Relaxed structures from a DFT study of a vacancy of W in free-standing monolayer 2H-WSe2

They can include metastable forms and reference structures, such as a clean host or a free molecule. Learned potentials proposed many of the starting structures, and made any amorphous part.

A slab (Se162W80, charge +2, net moment 2 μB), relaxed in r2SCAN+rVV10:
242
Lattice="29.6926 0 0 -14.8463 25.7145 0 0 0 19" pbc="T T F"
Se 6.601 1.909 7.832
Se 9.903 1.909 7.829
Se 13.199 1.908 7.832
Se 16.495 1.908 7.832
Se 19.79 1.909 7.832
Se 23.092 1.909 7.835
Se -1.653 4.813 7.815
Se 1.652 4.813 7.814
Se 4.953 4.764 7.834
Se 8.252 4.765 7.834
Se 11.55 4.765 7.831
Se 14.847 4.765 7.832
Se 18.143 4.765 7.833
Se 21.441 4.765 7.837
Se 24.74 4.763 7.837
Se -3.307 7.632 7.837
Se 0 7.64 7.838
Se 3.307 7.632 7.835
Se 6.604 7.622 7.831
Se 9.901 7.621 7.832
Se 13.198 7.62 7.832
Se 16.495 7.62 7.833
Se 19.792 7.62 7.834
Se 23.089 7.622 7.833
Se -4.953 10.481 7.835
Se -1.652 10.484 7.833
Se 1.651 10.485 7.832
Se 4.953 10.481 7.833
Se 8.251 10.476 7.833
Se 11.549 10.475 7.832
Se 14.846 10.475 7.833
Se 18.144 10.475 7.833
Se 21.441 10.476 7.834
Se -6.6 13.332 7.833
Se -3.301 13.335 7.834
Se 0 13.335 7.834
Se 3.3 13.335 7.833
Se 6.6 13.332 7.832
Se 9.899 13.33 7.833
Se 13.198 13.33 7.833
Se 16.495 13.33 7.833
Se 19.793 13.33 7.834
Se -8.246 16.184 7.833
Se -4.948 16.188 7.833
Se -1.649 16.19 7.833
Se 1.649 16.19 7.833
Se 4.948 16.188 7.833
Se 8.246 16.184 7.832
Se 11.548 16.184 7.831
Se 14.846 16.185 7.835
Se 18.145 16.184 7.831
Se -9.891 19.034 7.834
Se -6.592 19.041 7.83
Se -3.297 19.046 7.833
Se 0 19.047 7.832
Se 3.297 19.046 7.833
Se 6.592 19.041 7.831
Se 9.89 19.034 7.834
Se 13.198 19.043 7.833
Se 16.494 19.043 7.833
Se -11.504 21.876 7.81
Se -8.23 21.894 7.834
Se -4.94 21.902 7.829
Se -1.647 21.905 7.831
Se 1.648 21.905 7.832
Se 4.94 21.903 7.83
Se 8.23 21.895 7.836
Se 11.504 21.877 7.811
Se 14.846 21.931 7.85
Se -9.852 24.739 7.81
Se 9.852 24.74 7.812
Se -6.583 24.763 7.832
Se -3.293 24.764 7.831
Se 0 24.764 7.831
Se 3.293 24.764 7.832
Se 6.584 24.763 7.835
Se -0.001 1.919 7.925
Se 3.275 1.892 7.851
Se 26.416 1.892 7.854
Se -13.182 24.753 7.917
Se 13.181 24.753 7.919
W 6.609 0.001 9.497
W 9.908 0.006 9.497
W 13.199 0.003 9.497
W 16.493 0.003 9.498
W 19.785 0.006 9.499
W 23.084 0.001 9.5
W 4.945 2.855 9.499
W 8.252 2.856 9.497
W 11.549 2.86 9.497
W 14.846 2.861 9.498
W 18.144 2.86 9.499
W 21.44 2.856 9.5
W 24.748 2.855 9.502
W -1.652 2.95 9.503
W 1.652 2.95 9.502
W -3.305 5.723 9.503
W 0 5.729 9.502
W 3.305 5.723 9.5
W 6.599 5.719 9.499
W 9.902 5.717 9.498
W 13.198 5.716 9.498
W 16.495 5.716 9.499
W 19.791 5.717 9.5
W 23.093 5.719 9.502
W -1.656 8.585 9.502
W 1.656 8.585 9.501
W 4.959 8.577 9.499
W 8.251 8.571 9.499
W 11.549 8.572 9.499
W 14.846 8.571 9.499
W 18.143 8.572 9.5
W 21.441 8.571 9.501
W 24.734 8.578 9.502
W -3.301 11.431 9.501
W 0 11.431 9.5
W 3.301 11.431 9.5
W 6.602 11.429 9.499
W 9.901 11.427 9.499
W 13.197 11.427 9.499
W 16.495 11.427 9.499
W 19.792 11.427 9.5
W 23.09 11.429 9.501
W -4.951 14.285 9.5
W -1.651 14.287 9.5
W 1.651 14.287 9.499
W 4.951 14.284 9.499
W 8.249 14.282 9.499
W 11.549 14.283 9.499
W 14.846 14.281 9.499
W 18.144 14.283 9.499
W 21.443 14.282 9.5
W -6.598 17.14 9.499
W -3.299 17.142 9.499
W 0 17.143 9.498
W 3.299 17.142 9.498
W 6.597 17.14 9.499
W 9.897 17.131 9.499
W 13.194 17.14 9.499
W 16.499 17.14 9.499
W 19.795 17.131 9.499
W -11.543 19.991 9.498
W -8.239 19.988 9.498
W -4.947 19.999 9.498
W -1.648 20.001 9.498
W 1.648 20.001 9.498
W 4.947 19.999 9.498
W 8.239 19.988 9.499
W 11.543 19.991 9.499
W 14.846 20.005 9.498
W -13.117 22.809 9.497
W 13.117 22.809 9.499
W -9.885 22.85 9.497
W -6.584 22.856 9.497
W -3.296 22.858 9.497
W 0 22.86 9.497
W 3.296 22.858 9.498
W 6.584 22.856 9.499
W 9.885 22.85 9.5
W -11.465 25.67 9.498
W 11.465 25.67 9.501
Se 0.001 1.924 11.085
Se 3.278 1.891 11.148
Se 14.847 21.931 11.146
Se -13.182 24.754 11.077
Se 13.183 24.754 11.079
Se 6.602 1.908 11.163
Se 9.903 1.908 11.165
Se 13.198 1.908 11.163
Se 16.494 1.908 11.164
Se 19.789 1.908 11.167
Se 23.09 1.908 11.166
Se 26.416 1.891 11.15
Se -1.653 4.814 11.19
Se 1.654 4.814 11.189
Se 4.954 4.763 11.165
Se 8.253 4.764 11.162
Se 11.55 4.764 11.164
Se 14.846 4.764 11.165
Se 18.142 4.764 11.166
Se 21.44 4.764 11.165
Se 24.739 4.763 11.167
Se -3.308 7.633 11.167
Se 0 7.641 11.165
Se 3.308 7.632 11.165
Se 6.605 7.622 11.167
Se 9.901 7.62 11.165
Se 13.198 7.62 11.165
Se 16.494 7.62 11.166
Se 19.791 7.62 11.167
Se 23.088 7.622 11.169
Se -4.953 10.482 11.167
Se -1.652 10.486 11.169
Se 1.652 10.485 11.168
Se 4.953 10.481 11.166
Se 8.252 10.476 11.165
Se 11.549 10.475 11.166
Se 14.846 10.475 11.165
Se 18.143 10.475 11.166
Se 21.441 10.476 11.166
Se -6.6 13.333 11.167
Se -3.301 13.336 11.166
Se 0 13.336 11.165
Se 3.301 13.336 11.165
Se 6.6 13.332 11.166
Se 9.899 13.33 11.165
Se 13.197 13.33 11.166
Se 16.495 13.33 11.166
Se 19.793 13.331 11.166
Se -8.246 16.185 11.165
Se -4.948 16.189 11.165
Se -1.649 16.191 11.165
Se 1.649 16.191 11.165
Se 4.948 16.189 11.165
Se 8.246 16.185 11.165
Se 11.547 16.184 11.167
Se 14.846 16.186 11.163
Se 18.145 16.184 11.167
Se -9.89 19.035 11.163
Se -6.592 19.042 11.166
Se -3.297 19.047 11.163
Se 0 19.048 11.164
Se 3.297 19.047 11.164
Se 6.592 19.041 11.167
Se 9.89 19.034 11.164
Se 13.198 19.043 11.164
Se 16.495 19.044 11.164
Se -11.504 21.877 11.185
Se -8.23 21.895 11.161
Se -4.94 21.903 11.165
Se -1.647 21.906 11.163
Se 1.647 21.905 11.164
Se 4.94 21.902 11.166
Se 8.229 21.894 11.162
Se 11.505 21.877 11.187
Se -9.851 24.739 11.185
Se 9.851 24.739 11.188
Se -6.583 24.763 11.162
Se -3.293 24.763 11.163
Se 0 24.764 11.164
Se 3.292 24.763 11.165
Se 6.582 24.762 11.164

A slab (Se72W35, charge +1, net moment 1 μB), relaxed in rev-vdW-DF2:
107
Lattice="19.8263 0 0 -9.9132 17.1701 0 0 0 19" pbc="T T F"
Se 0.009 2.07 7.712
Se 3.289 1.884 7.844
Se -1.667 4.827 7.818
Se 1.671 4.84 7.812
Se 4.962 4.768 7.847
Se -3.312 7.653 7.847
Se 0 7.667 7.837
Se 3.313 7.656 7.847
Se 6.61 1.9 7.861
Se 9.915 1.905 7.866
Se 13.221 1.898 7.868
Se 16.544 1.879 7.861
Se 8.264 4.764 7.86
Se 11.565 4.762 7.862
Se 14.867 4.763 7.851
Se 6.614 7.63 7.859
Se 9.914 7.627 7.866
Se 13.213 7.628 7.86
Se -4.959 10.497 7.868
Se -1.654 10.509 7.859
Se 1.654 10.51 7.86
Se 4.958 10.498 7.869
Se 8.266 10.493 7.879
Se 11.56 10.493 7.879
Se -6.6 13.346 7.879
Se -3.303 13.356 7.874
Se 0.001 13.362 7.87
Se 3.305 13.358 7.879
Se 6.602 13.352 7.891
Se 9.908 13.379 7.921
Se -4.943 16.196 7.87
Se -1.649 16.215 7.871
Se 1.653 16.215 7.874
Se 4.948 16.198 7.886
Se -8.336 16.241 8.022
Se 8.355 16.261 8.059
W -1.625 2.909 9.484
W 1.626 2.914 9.46
W 4.942 2.855 9.527
W 8.258 2.858 9.545
W 11.57 2.858 9.548
W 14.886 2.854 9.538
W -3.315 5.744 9.524
W 3.317 5.745 9.523
W 6.608 5.719 9.538
W 9.914 5.717 9.545
W 13.22 5.718 9.54
W 0.001 5.753 9.503
W -1.654 8.597 9.533
W 1.653 8.597 9.533
W 4.961 8.584 9.543
W 14.866 8.584 9.543
W -0.001 11.452 9.547
W 6.612 0.001 9.553
W 9.913 0.002 9.554
W 13.213 0 9.562
W 8.26 8.578 9.551
W 11.567 8.578 9.551
W -3.303 11.446 9.551
W 3.302 11.446 9.554
W 6.607 11.432 9.563
W 9.913 11.444 9.573
W 13.218 11.435 9.561
W -8.221 14.27 9.6
W -4.954 14.301 9.565
W -1.65 14.31 9.555
W 1.649 14.31 9.559
W 4.951 14.3 9.576
W 8.219 14.272 9.621
W -6.592 17.139 9.553
W 6.598 17.137 9.572
Se -0.002 1.848 11.037
Se 3.252 1.913 11.182
Se 6.595 1.915 11.224
Se 9.912 1.913 11.232
Se 13.23 1.915 11.231
Se 16.572 1.912 11.199
Se -1.647 4.797 11.187
Se 1.648 4.789 11.182
Se 4.948 4.765 11.212
Se 8.258 4.767 11.225
Se 11.569 4.767 11.226
Se 14.881 4.767 11.216
Se -3.301 7.636 11.218
Se 0 7.637 11.209
Se 3.301 7.636 11.218
Se 6.606 7.619 11.228
Se 9.914 7.619 11.23
Se 13.221 7.62 11.228
Se -4.949 10.48 11.235
Se -1.65 10.491 11.229
Se 1.647 10.49 11.229
Se 4.947 10.478 11.237
Se 8.257 10.473 11.244
Se 11.57 10.473 11.243
Se -3.295 13.349 11.24
Se 3.29 13.346 11.247
Se -0.002 13.353 11.238
Se -8.251 16.178 11.234
Se -4.943 16.209 11.25
Se -1.65 16.219 11.238
Se 1.646 16.217 11.242
Se -6.57 13.319 11.27
Se 6.564 13.308 11.278
Se 9.916 13.338 11.273
Se 8.224 16.145 11.288
Se 4.938 16.207 11.261

A slab (Se162W80, charge +1, net moment 1 μB), relaxed in r2SCAN+rVV10:
242
Lattice="29.6926 0 0 -14.8463 25.7145 0 0 0 19" pbc="T T F"
Se 0.005 2.075 7.736
Se -1.665 4.834 7.819
Se 1.667 4.843 7.815
Se 4.951 4.761 7.847
Se -3.309 7.648 7.848
Se 0 7.663 7.839
Se 3.31 7.65 7.847
Se 3.271 1.875 7.857
Se 6.594 1.895 7.865
Se 9.897 1.902 7.87
Se 13.197 1.903 7.873
Se 16.498 1.903 7.875
Se 19.798 1.901 7.876
Se 23.1 1.893 7.874
Se 26.424 1.872 7.871
Se 8.249 4.758 7.862
Se 11.549 4.759 7.867
Se 14.847 4.759 7.87
Se 18.146 4.758 7.87
Se 21.445 4.756 7.867
Se 24.742 4.756 7.853
Se 6.603 7.622 7.857
Se 9.9 7.617 7.864
Se 13.198 7.616 7.868
Se 16.496 7.615 7.869
Se 19.794 7.616 7.866
Se 23.09 7.62 7.86
Se -4.955 10.489 7.861
Se -1.653 10.499 7.856
Se 1.653 10.499 7.856
Se 4.955 10.49 7.86
Se 8.252 10.478 7.866
Se 11.549 10.474 7.87
Se 14.847 10.473 7.872
Se 18.144 10.473 7.871
Se 21.441 10.477 7.867
Se -6.602 13.338 7.871
Se -3.302 13.346 7.867
Se 0 13.349 7.865
Se 3.302 13.346 7.867
Se 6.601 13.339 7.871
Se 9.9 13.333 7.876
Se 13.198 13.33 7.879
Se 16.495 13.33 7.879
Se 19.792 13.332 7.876
Se -8.249 16.189 7.881
Se -4.951 16.196 7.877
Se -1.65 16.2 7.874
Se 1.65 16.2 7.874
Se 4.95 16.196 7.878
Se 8.248 16.189 7.882
Se 11.55 16.187 7.886
Se 14.846 16.187 7.892
Se 18.143 16.186 7.886
Se -9.897 19.038 7.894
Se -6.598 19.046 7.884
Se 6.597 19.047 7.887
Se 9.895 19.039 7.895
Se 13.201 19.045 7.903
Se 16.49 19.045 7.903
Se -3.3 19.052 7.88
Se 0 19.054 7.879
Se 3.3 19.053 7.882
Se -11.531 21.884 7.894
Se -8.243 21.894 7.892
Se -4.947 21.904 7.882
Se -1.649 21.908 7.88
Se 1.65 21.908 7.882
Se 4.948 21.905 7.886
Se 8.243 21.896 7.899
Se 11.532 21.889 7.903
Se 14.842 21.928 7.949
Se -9.877 24.731 7.874
Se 9.878 24.732 7.888
Se -6.595 24.757 7.879
Se -3.298 24.761 7.878
Se 0.001 24.763 7.879
Se 3.3 24.762 7.882
Se 6.597 24.757 7.888
Se -13.256 24.768 8.022
Se 13.26 24.781 8.042
W 6.599 -0.002 9.543
W 9.899 0.002 9.541
W 13.197 0.002 9.542
W 16.496 0.002 9.544
W 19.794 0.002 9.547
W -1.616 2.931 9.472
W 1.616 2.934 9.455
W 4.931 2.853 9.513
W 8.242 2.854 9.53
W 11.545 2.857 9.536
W 14.847 2.857 9.538
W 18.148 2.857 9.539
W 21.452 2.854 9.538
W 24.762 2.851 9.524
W -3.309 5.741 9.51
W 3.311 5.742 9.507
W 6.594 5.714 9.52
W 9.897 5.713 9.529
W 13.197 5.712 9.534
W 16.497 5.712 9.535
W 19.797 5.712 9.533
W 23.099 5.713 9.525
W 0.001 5.754 9.491
W -4.954 8.582 9.523
W -1.653 8.593 9.515
W 1.653 8.593 9.514
W 4.955 8.583 9.522
W 8.249 8.57 9.528
W 11.548 8.567 9.533
W 14.847 8.567 9.535
W 18.146 8.567 9.534
W 21.444 8.57 9.53
W -6.601 11.431 9.532
W -3.302 11.438 9.527
W 0 11.441 9.525
W 3.302 11.438 9.527
W 6.602 11.431 9.532
W 9.899 11.424 9.536
W 13.197 11.422 9.539
W 16.496 11.422 9.54
W 19.794 11.424 9.537
W -4.951 14.289 9.537
W -1.651 14.293 9.534
W 1.65 14.293 9.535
W 4.951 14.288 9.538
W 8.249 14.282 9.542
W 11.548 14.279 9.546
W 14.846 14.276 9.549
W 18.145 14.279 9.546
W 21.444 14.282 9.542
W -6.598 17.141 9.547
W -3.3 17.146 9.543
W 0 17.148 9.541
W 3.299 17.146 9.544
W 6.598 17.141 9.548
W -4.949 20.001 9.549
W -1.65 20.003 9.546
W 1.649 20.003 9.547
W -3.299 22.859 9.546
W 0 22.86 9.546
W 3.298 22.859 9.549
W -11.517 25.666 9.54
W 23.092 -0.002 9.554
W 9.896 17.13 9.553
W 13.195 17.134 9.559
W 16.498 17.134 9.559
W 19.795 17.131 9.553
W -8.243 19.99 9.556
W 4.948 20 9.552
W 8.242 19.99 9.56
W 11.542 19.981 9.569
W 14.845 19.993 9.58
W 18.15 19.983 9.568
W -13.137 22.81 9.601
W -9.891 22.846 9.563
W 9.889 22.844 9.572
W 13.136 22.812 9.616
W -6.592 22.856 9.55
W 6.592 22.855 9.557
W 11.521 25.664 9.553
Se -0.001 1.893 11.047
Se 3.24 1.906 11.144
Se 6.58 1.914 11.193
Se 9.892 1.911 11.201
Se 13.195 1.909 11.204
Se 16.497 1.909 11.206
Se 19.8 1.911 11.207
Se 23.112 1.914 11.203
Se 26.453 1.906 11.159
Se -1.645 4.807 11.162
Se 1.647 4.802 11.158
Se 4.939 4.761 11.179
Se 8.241 4.764 11.19
Se 11.544 4.763 11.198
Se 14.846 4.763 11.201
Se 18.148 4.763 11.201
Se 21.452 4.765 11.195
Se 24.756 4.763 11.185
Se -3.3 7.637 11.183
Se 0.001 7.641 11.174
Se 3.301 7.636 11.182
Se 6.596 7.617 11.189
Se 9.895 7.616 11.195
Se 13.196 7.615 11.199
Se 16.497 7.615 11.2
Se 19.798 7.617 11.197
Se 23.097 7.618 11.191
Se -4.949 10.481 11.194
Se -1.65 10.487 11.189
Se 1.65 10.487 11.189
Se 4.95 10.481 11.193
Se 8.247 10.471 11.197
Se 11.546 10.468 11.201
Se 14.846 10.468 11.203
Se 18.147 10.469 11.202
Se 21.446 10.472 11.198
Se -6.597 13.33 11.203
Se -3.299 13.336 11.199
Se 0 13.338 11.197
Se 3.299 13.336 11.199
Se 6.597 13.329 11.203
Se 9.896 13.323 11.207
Se 13.196 13.321 11.21
Se 16.497 13.321 11.211
Se 19.797 13.324 11.207
Se -8.243 16.18 11.213
Se -4.946 16.188 11.208
Se -1.649 16.192 11.205
Se 1.648 16.192 11.206
Se 4.946 16.187 11.209
Se 8.243 16.179 11.214
Se 11.544 16.174 11.22
Se 14.846 16.174 11.22
Se 18.148 16.175 11.22
Se -9.886 19.027 11.224
Se -6.591 19.041 11.218
Se -3.297 19.048 11.211
Se -0.001 19.049 11.21
Se 3.295 19.047 11.213
Se 6.59 19.039 11.22
Se 9.885 19.025 11.226
Se 13.192 19.027 11.236
Se 16.5 19.028 11.235
Se -8.231 21.897 11.221
Se -4.943 21.905 11.215
Se -1.649 21.908 11.211
Se 1.647 21.907 11.213
Se 4.941 21.904 11.219
Se 8.229 21.893 11.228
Se -13.176 24.72 11.208
Se 13.165 24.699 11.24
Se -9.877 24.753 11.229
Se -6.593 24.767 11.21
Se -3.299 24.767 11.208
Se -0.001 24.766 11.21
Se 3.296 24.766 11.213
Se 6.591 24.765 11.218
Se 9.876 24.751 11.24
Se -11.498 21.864 11.258
Se 11.495 21.855 11.264
Se 14.849 21.897 11.252

A slab (Se72W35), relaxed in rev-vdW-DF2:
107
Lattice="19.8263 0 0 -9.9132 17.1701 0 0 0 19" pbc="T T F"
Se -8.141 16.163 7.64
Se 8.149 16.166 7.645
Se -4.935 10.472 7.745
Se 4.936 10.473 7.746
Se 8.25 10.485 7.725
Se 11.576 10.485 7.725
Se -6.54 13.307 7.696
Se -3.278 13.342 7.74
Se 3.279 13.342 7.74
Se 6.542 13.309 7.697
Se 9.913 13.368 7.666
Se -4.916 16.218 7.733
Se 4.919 16.219 7.734
Se 3.248 1.911 7.824
Se 6.596 1.919 7.769
Se 9.913 1.916 7.763
Se 13.229 1.92 7.769
Se 16.575 1.912 7.823
Se -1.639 4.754 7.84
Se 1.637 4.752 7.841
Se 4.942 4.764 7.786
Se 8.256 4.772 7.767
Se 11.57 4.772 7.767
Se 14.883 4.765 7.787
Se -3.294 7.621 7.779
Se 0 7.614 7.795
Se 3.294 7.621 7.779
Se 6.601 7.623 7.761
Se 9.913 7.627 7.751
Se 13.225 7.623 7.761
Se -1.643 10.477 7.764
Se 1.644 10.478 7.764
Se 0 13.345 7.753
Se -1.64 16.216 7.751
Se 1.641 16.217 7.751
Se -0.003 1.711 8.064
W -8.203 14.326 9.305
W 8.205 14.328 9.305
W 6.631 0.001 9.436
W 9.913 0.002 9.438
W 13.196 0.002 9.435
W 8.259 2.864 9.447
W 11.566 2.864 9.447
W 9.913 5.727 9.442
W -4.955 8.585 9.445
W 4.955 8.585 9.445
W 8.261 8.593 9.426
W 11.565 8.593 9.426
W -6.596 11.433 9.41
W -3.298 11.442 9.433
W 0 11.445 9.444
W 3.298 11.443 9.433
W 6.597 11.434 9.411
W 9.913 11.468 9.377
W -4.935 14.299 9.404
W -1.644 14.305 9.433
W 1.645 14.306 9.433
W 4.936 14.301 9.405
W -6.572 17.133 9.432
W 6.572 17.136 9.436
W 4.946 2.857 9.471
W 14.878 2.858 9.471
W 0 5.738 9.513
W 3.313 5.736 9.479
W 6.607 5.724 9.453
W 13.218 5.724 9.453
W 16.512 5.737 9.48
W -1.651 8.587 9.464
W 1.651 8.587 9.464
W -1.626 2.879 9.563
W 1.622 2.877 9.567
Se -8.324 16.279 10.935
Se 8.326 16.286 10.935
Se 9.914 13.438 10.986
Se 6.616 1.899 11.131
Se 9.913 1.908 11.125
Se 13.209 1.9 11.131
Se 4.967 4.771 11.149
Se 8.266 4.773 11.128
Se 11.56 4.773 11.128
Se 14.858 4.771 11.15
Se 6.62 7.644 11.122
Se 9.913 7.646 11.112
Se 13.206 7.644 11.122
Se -3.315 7.652 11.148
Se 3.314 7.652 11.147
Se -4.961 10.502 11.114
Se -1.654 10.505 11.13
Se 1.655 10.505 11.13
Se 4.961 10.502 11.114
Se 8.276 10.522 11.086
Se 11.551 10.522 11.085
Se -6.619 13.367 11.062
Se -3.304 13.353 11.108
Se 0 13.356 11.121
Se 3.305 13.354 11.108
Se 6.621 13.37 11.062
Se -4.922 16.191 11.107
Se -1.643 16.21 11.121
Se 1.644 16.21 11.12
Se 4.922 16.192 11.107
Se 3.307 1.871 11.16
Se 16.518 1.874 11.161
Se -1.673 4.822 11.197
Se 1.672 4.823 11.197
Se 0 7.661 11.165
Se 0 2.085 11.36

A slab (Se162W80), relaxed in r2SCAN+rVV10:
242
Lattice="29.6926 0 0 -14.8463 25.7145 0 0 0 19" pbc="T T F"
Se -9.871 19.025 7.747
Se 9.872 19.026 7.747
Se 13.186 19.042 7.725
Se 16.507 19.042 7.725
Se -11.465 21.853 7.701
Se 8.211 21.894 7.75
Se 11.467 21.854 7.702
Se 14.847 21.93 7.675
Se -13.069 24.701 7.658
Se 13.08 24.704 7.664
Se 9.852 24.764 7.75
Se 6.583 1.918 7.795
Se 9.895 1.912 7.787
Se 13.196 1.91 7.785
Se 16.495 1.91 7.785
Se 19.797 1.913 7.786
Se 23.109 1.919 7.794
Se 4.933 4.756 7.819
Se 8.24 4.765 7.801
Se 11.544 4.766 7.791
Se 14.846 4.766 7.789
Se 18.148 4.766 7.791
Se 21.451 4.766 7.8
Se 24.758 4.758 7.819
Se -3.296 7.622 7.817
Se 0 7.618 7.83
Se 3.295 7.622 7.817
Se 6.593 7.614 7.804
Se 9.894 7.618 7.794
Se 13.195 7.619 7.789
Se 16.497 7.62 7.789
Se 19.798 7.618 7.794
Se 23.099 7.615 7.804
Se -4.947 10.474 7.798
Se -1.648 10.474 7.806
Se 1.648 10.474 7.806
Se 4.947 10.474 7.798
Se 8.245 10.471 7.791
Se 11.545 10.473 7.784
Se 14.846 10.474 7.782
Se 18.147 10.473 7.785
Se 21.447 10.471 7.792
Se -6.594 13.327 7.785
Se -3.296 13.328 7.791
Se 0 13.329 7.793
Se 3.296 13.328 7.79
Se 6.594 13.327 7.784
Se 9.894 13.327 7.777
Se 13.195 13.329 7.77
Se 16.498 13.329 7.771
Se 19.798 13.327 7.777
Se -8.238 16.179 7.769
Se -4.941 16.182 7.778
Se -1.647 16.185 7.783
Se 1.647 16.185 7.783
Se 4.942 16.183 7.777
Se 8.238 16.179 7.768
Se 11.542 16.183 7.758
Se 14.847 16.186 7.752
Se 18.151 16.183 7.759
Se -6.581 19.037 7.765
Se -3.291 19.041 7.775
Se 0 19.043 7.777
Se 3.291 19.042 7.774
Se 6.582 19.037 7.764
Se -8.209 21.893 7.751
Se -4.931 21.901 7.769
Se -1.645 21.903 7.776
Se 1.645 21.903 7.775
Se 4.932 21.901 7.768
Se -9.848 24.762 7.75
Se -6.576 24.765 7.772
Se -3.291 24.765 7.778
Se 0 24.765 7.779
Se 3.29 24.765 7.777
Se 6.576 24.765 7.771
Se 3.234 1.905 7.86
Se 26.456 1.906 7.858
Se -1.638 4.768 7.864
Se 1.636 4.765 7.865
Se -0.003 1.766 8.055
W -13.117 22.866 9.296
W 13.119 22.868 9.295
W 6.625 -0.002 9.44
W 9.909 0 9.445
W 13.2 0.001 9.446
W 16.493 0.001 9.446
W 19.783 0.001 9.443
W 23.068 -0.001 9.438
W 9.898 11.429 9.449
W 13.197 11.431 9.444
W 16.495 11.431 9.444
W 19.794 11.429 9.45
W -8.247 14.284 9.443
W 4.948 14.285 9.449
W 8.247 14.284 9.442
W 11.548 14.288 9.433
W 14.846 14.289 9.428
W 18.145 14.288 9.434
W -9.892 17.136 9.425
W -6.593 17.138 9.437
W -3.296 17.141 9.444
W 0 17.142 9.447
W 3.297 17.141 9.444
W 6.594 17.139 9.436
W 9.892 17.137 9.425
W 13.197 17.152 9.41
W 16.497 17.151 9.41
W -11.531 19.983 9.397
W -8.234 19.99 9.421
W -4.94 19.996 9.435
W -1.647 19.998 9.442
W 1.647 19.998 9.441
W 4.941 19.997 9.434
W 8.235 19.991 9.42
W 11.532 19.984 9.397
W 14.846 20.021 9.361
W -9.867 22.843 9.4
W 9.868 22.844 9.4
W -6.58 22.852 9.431
W -3.292 22.856 9.44
W 0 22.857 9.442
W 3.292 22.856 9.439
W 6.581 22.852 9.43
W -11.5 25.658 9.442
W 11.5 25.662 9.445
W 4.937 2.85 9.484
W 8.245 2.855 9.459
W 11.547 2.859 9.453
W 14.846 2.859 9.451
W 18.145 2.859 9.452
W 21.446 2.855 9.458
W 24.754 2.851 9.483
W -3.31 5.733 9.496
W 0 5.74 9.526
W 3.309 5.733 9.496
W 6.594 5.712 9.473
W 9.897 5.715 9.46
W 13.196 5.716 9.455
W 16.495 5.716 9.455
W 19.795 5.715 9.46
W 23.097 5.713 9.473
W -4.952 8.578 9.471
W -1.651 8.583 9.484
W 1.651 8.583 9.484
W 4.952 8.578 9.471
W 8.248 8.571 9.462
W 11.547 8.573 9.454
W 14.846 8.573 9.452
W 18.145 8.573 9.454
W 21.444 8.571 9.462
W -6.6 11.43 9.457
W -3.301 11.432 9.464
W 0 11.434 9.468
W 3.301 11.432 9.464
W 6.599 11.43 9.456
W -4.948 14.285 9.45
W -1.649 14.287 9.455
W 1.649 14.287 9.455
W -1.615 2.9 9.57
W 1.61 2.899 9.574
Se 14.847 21.992 10.948
Se -13.234 24.802 10.933
Se 13.234 24.809 10.933
Se -11.546 21.906 11.041
Se 11.548 21.909 11.041
Se 3.289 1.858 11.146
Se 6.604 1.89 11.126
Se 9.901 1.901 11.117
Se 13.198 1.904 11.115
Se 16.494 1.904 11.114
Se 19.791 1.901 11.116
Se 23.087 1.89 11.125
Se 26.402 1.862 11.147
Se 4.955 4.756 11.15
Se 8.252 4.758 11.128
Se 11.549 4.761 11.121
Se 14.846 4.763 11.119
Se 18.142 4.761 11.121
Se 21.439 4.758 11.128
Se 24.736 4.756 11.15
Se 6.604 7.622 11.133
Se 9.901 7.621 11.124
Se 13.198 7.622 11.119
Se 16.494 7.622 11.119
Se 19.791 7.621 11.124
Se 23.088 7.622 11.134
Se -4.955 10.487 11.13
Se -1.653 10.494 11.137
Se 1.653 10.494 11.137
Se 4.955 10.487 11.13
Se 8.253 10.481 11.121
Se 11.55 10.482 11.114
Se 14.846 10.483 11.111
Se 18.142 10.482 11.114
Se 21.439 10.481 11.121
Se -6.602 13.339 11.116
Se -3.301 13.342 11.122
Se 0 13.344 11.125
Se 3.302 13.342 11.122
Se 6.602 13.339 11.115
Se 9.903 13.341 11.106
Se 13.199 13.344 11.1
Se 16.493 13.344 11.1
Se 19.79 13.341 11.107
Se -8.249 16.193 11.101
Se -4.949 16.193 11.109
Se -1.649 16.195 11.114
Se 1.65 16.195 11.114
Se 4.95 16.194 11.109
Se 8.25 16.193 11.1
Se 11.555 16.204 11.087
Se 14.846 16.208 11.079
Se 18.138 16.203 11.088
Se -9.896 19.047 11.081
Se -6.595 19.045 11.097
Se -3.297 19.047 11.106
Se 0.001 19.048 11.109
Se 3.298 19.048 11.105
Se 6.596 19.046 11.096
Se 9.896 19.048 11.08
Se 13.212 19.077 11.054
Se 16.481 19.077 11.053
Se -8.238 21.893 11.084
Se -4.941 21.899 11.102
Se -1.647 21.903 11.107
Se 1.648 21.903 11.107
Se 4.942 21.9 11.101
Se 8.239 21.894 11.083
Se -9.851 24.724 11.094
Se 9.85 24.725 11.094
Se -6.58 24.751 11.105
Se -3.292 24.758 11.11
Se 0 24.76 11.111
Se 3.293 24.759 11.109
Se 6.581 24.751 11.104
Se -1.67 4.826 11.195
Se 1.67 4.828 11.196
Se -3.31 7.644 11.151
Se 3.31 7.644 11.15
Se 0 7.657 11.165
Se 0 2.096 11.342
